Relaxed structures: P-6m2 LiPd(10-10) on R3m CsGeI3(11-20)

9 cells of LiPd(10-10) on 2 of CsGeI3(11-20), with [1-21-6] along [1-102]; the film is strained by +1.1% and −2.3% in the plane and +0.1% along its normal. The learned potential PET-MAD placed the film on the substrate, for up to three pairs of terminations. DFT then relaxed up to 6 Å on each side of the interface, with the rest of the substrate held and the rest of the film rigid, and the same atoms of each slab alone.

The interface (12 Cs, 12 Ge, 36 I, 45 Li and 45 Pd atoms), relaxed in r2SCAN+rVV10:
150
Lattice="0.2331 8.5009 0 -11.9106 0 0 0 0 50.4" pbc="T T F"
I -8.738 2.799 6.979
I -2.783 2.799 6.979
Ge -8.727 0.594 8.57
Ge -2.771 0.594 8.57
I -6.011 0.033 8.655
I -0.056 0.033 8.655
Cs -11.748 4.217 9.134
Cs -5.792 4.217 9.134
I -8.765 6.309 10.885
I -2.81 6.309 10.885
I -8.875 1.965 10.95
I -2.919 1.965 10.95
I -5.892 4.215 12.991
I 0.064 4.215 12.991
Ge -8.634 4.501 12.991
Ge -2.679 4.501 12.991
Cs -5.724 8.499 12.991
Cs 0.231 8.499 12.991
I -8.901 2.07 15.095
I -2.946 2.07 15.095
I -8.785 6.321 15.057
I -2.829 6.321 15.057
Ge -8.751 0.25 17.161
Ge -2.795 0.25 17.161
Cs -5.84 4.248 17.161
Cs 0.115 4.248 17.161
I -5.775 8.465 17.161
I 0.18 8.465 17.161
I -8.901 2.07 19.227
I -2.946 2.07 19.227
I -8.785 6.321 19.265
I -2.829 6.321 19.265
I -5.892 4.215 21.331
I 0.064 4.215 21.331
Ge -8.634 4.501 21.331
Ge -2.679 4.501 21.331
Cs -5.724 8.499 21.331
Cs 0.231 8.499 21.331
I -8.901 2.07 23.434
I -2.946 2.07 23.434
I -8.785 6.321 23.396
I -2.829 6.321 23.396
Ge -8.751 0.25 25.5
Ge -2.795 0.25 25.5
Cs -5.84 4.248 25.5
Cs 0.115 4.248 25.5
I -5.775 8.465 25.5
I 0.18 8.465 25.5
I -8.807 2.303 27.361
I -2.844 2.278 27.377
I -8.669 6.538 27.92
I -2.001 6.045 29.089
Cs -5.011 8.122 29.098
Cs -11.652 0.469 29.372
I -10.688 3.932 30.707
I -6.113 4.718 30.721
I -7.915 0.93 30.988
Ge -9.163 6.352 31.029
I -2.867 1.996 31.167
Ge -2.561 6.27 31.834
Pd -7.502 5.865 32.764
Pd -4.619 5.165 32.924
Pd -3.417 8.385 32.892
Pd -2.115 4.121 32.972
Pd -0.818 7.579 33.041
Pd -6.209 1.025 33.058
Pd -11.485 3.08 33.08
Pd -10.108 6.864 33.114
Pd -8.916 2.058 33.152
Li -6.758 3.495 33.305
Li -1.663 1.543 33.548
Li -4.207 2.594 33.455
Li -9.427 4.447 33.523
Li -10.969 0.713 33.598
Li -0.125 5.365 33.626
Li -8.044 8.214 33.601
Li -5.484 7.25 33.72
Li -2.72 6.317 34.21
Pd -4.879 0.655 35.334
Pd -6.129 5.356 35.291
Pd -8.7 6.316 35.339
Pd -7.526 1.589 35.396
Pd -10.192 2.557 35.417
Pd -0.91 3.472 35.389
Pd -3.521 4.401 35.377
Pd -11.394 7.279 35.41
Pd -2.063 8.263 35.431
Li -5.538 3.001 36.03
Li -8.126 3.943 36.016
Li -9.572 0.179 36.062
Li -0.288 1.144 36.099
Li -2.928 2.083 36.11
Li -10.734 4.9 36.068
Li -6.72 7.744 36.113
Li -1.415 5.812 36.224
Li -4.172 6.803 36.166
Pd -6.229 1.125 37.733
Pd -8.862 2.068 37.74
Pd -4.828 4.883 37.718
Pd -7.434 5.837 37.711
Pd -10.046 6.786 37.724
Pd -3.63 0.182 37.75
Pd -11.494 3.013 37.751
Pd -2.209 3.947 37.751
Pd -0.763 7.744 37.769
Li -10.889 0.648 38.538
Li -1.6 1.592 38.538
Li -4.221 2.537 38.538
Li -6.841 3.481 38.538
Li -9.462 4.426 38.538
Li -0.173 5.37 38.538
Li -2.794 6.315 38.538
Li -5.415 7.259 38.538
Li -8.035 8.204 38.538
Pd -4.933 0.649 40.111
Pd -7.554 1.593 40.111
Pd -10.175 2.538 40.111
Pd -0.885 3.482 40.111
Pd -3.506 4.427 40.111
Pd -6.127 5.371 40.111
Pd -8.748 6.316 40.111
Pd -11.369 7.261 40.111
Pd -2.079 8.205 40.111
Li -9.578 0.174 40.952
Li -0.288 1.118 40.952
Li -2.909 2.063 40.952
Li -5.53 3.007 40.952
Li -8.151 3.952 40.952
Li -10.772 4.896 40.952
Li -1.482 5.841 40.952
Li -4.103 6.786 40.952
Li -6.724 7.73 40.952
Pd -3.623 0.173 42.477
Pd -6.244 1.118 42.477
Pd -8.865 2.062 42.477
Pd -11.486 3.007 42.477
Pd -2.196 3.952 42.477
Pd -4.817 4.896 42.477
Pd -7.438 5.841 42.477
Pd -10.059 6.785 42.477
Pd -0.769 7.73 42.477
Li -10.892 0.645 43.457
Li -1.603 1.589 43.457
Li -4.224 2.534 43.457
Li -6.845 3.478 43.457
Li -9.465 4.423 43.457
Li -0.176 5.368 43.457
Li -2.797 6.312 43.457
Li -5.418 7.257 43.457
Li -8.039 8.201 43.457

The strained slab of P-6m2 LiPd(10-10) alone (45 Li and 45 Pd atoms), relaxed in r2SCAN+rVV10:
90
Lattice="0.2331 8.5009 0 -11.9106 0 0 0 0 24" pbc="T T F"
Pd -3.624 0.161 6.815
Pd -6.245 1.105 6.815
Pd -8.866 2.049 6.815
Pd -11.487 2.994 6.815
Pd -2.197 3.939 6.815
Pd -4.818 4.884 6.815
Pd -7.439 5.829 6.815
Pd -10.059 6.773 6.815
Pd -0.77 7.718 6.815
Li -10.889 0.633 7.26
Li -1.601 1.578 7.256
Li -4.222 2.522 7.256
Li -6.843 3.467 7.254
Li -9.463 4.412 7.256
Li -0.173 5.356 7.255
Li -2.794 6.3 7.255
Li -5.415 7.245 7.256
Li -8.036 8.19 7.26
Pd -4.934 0.632 9.123
Pd -7.554 1.578 9.124
Pd -10.175 2.522 9.124
Pd -0.885 3.466 9.124
Pd -3.506 4.411 9.123
Pd -6.127 5.355 9.123
Pd -8.748 6.3 9.124
Pd -11.369 7.244 9.123
Pd -2.079 8.189 9.123
Li -9.579 0.161 9.766
Li -0.29 1.106 9.765
Li -2.91 2.05 9.764
Li -5.531 2.995 9.763
Li -8.151 3.939 9.764
Li -10.773 4.884 9.763
Li -1.483 5.828 9.763
Li -4.103 6.773 9.763
Li -6.724 7.717 9.765
Pd -3.622 0.161 11.451
Pd -6.242 1.106 11.451
Pd -8.863 2.05 11.451
Pd -11.484 2.994 11.451
Pd -2.195 3.939 11.451
Pd -4.815 4.883 11.451
Pd -7.436 5.828 11.451
Pd -10.057 6.772 11.451
Pd -0.768 7.717 11.451
Li -10.887 0.633 12.233
Li -1.597 1.577 12.233
Li -4.218 2.522 12.233
Li -6.839 3.466 12.233
Li -9.46 4.411 12.233
Li -0.17 5.356 12.233
Li -2.791 6.3 12.233
Li -5.412 7.245 12.233
Li -8.033 8.189 12.233
Pd -4.931 0.634 13.807
Pd -7.552 1.578 13.807
Pd -10.172 2.523 13.807
Pd -0.883 3.468 13.807
Pd -3.504 4.412 13.807
Pd -6.125 5.357 13.807
Pd -8.746 6.301 13.807
Pd -11.366 7.246 13.807
Pd -2.077 8.19 13.807
Li -9.575 0.159 14.648
Li -0.286 1.104 14.648
Li -2.907 2.048 14.648
Li -5.527 2.993 14.648
Li -8.148 3.937 14.648
Li -10.769 4.882 14.648
Li -1.48 5.826 14.648
Li -4.101 6.771 14.648
Li -6.721 7.715 14.648
Pd -3.621 0.159 16.173
Pd -6.242 1.103 16.173
Pd -8.863 2.048 16.173
Pd -11.484 2.992 16.173
Pd -2.194 3.937 16.173
Pd -4.815 4.881 16.173
Pd -7.436 5.826 16.173
Pd -10.057 6.77 16.173
Pd -0.767 7.715 16.173
Li -10.89 0.63 17.152
Li -1.6 1.575 17.152
Li -4.221 2.519 17.152
Li -6.842 3.464 17.152
Li -9.463 4.408 17.152
Li -0.173 5.353 17.152
Li -2.794 6.297 17.152
Li -5.415 7.242 17.152
Li -8.036 8.186 17.152
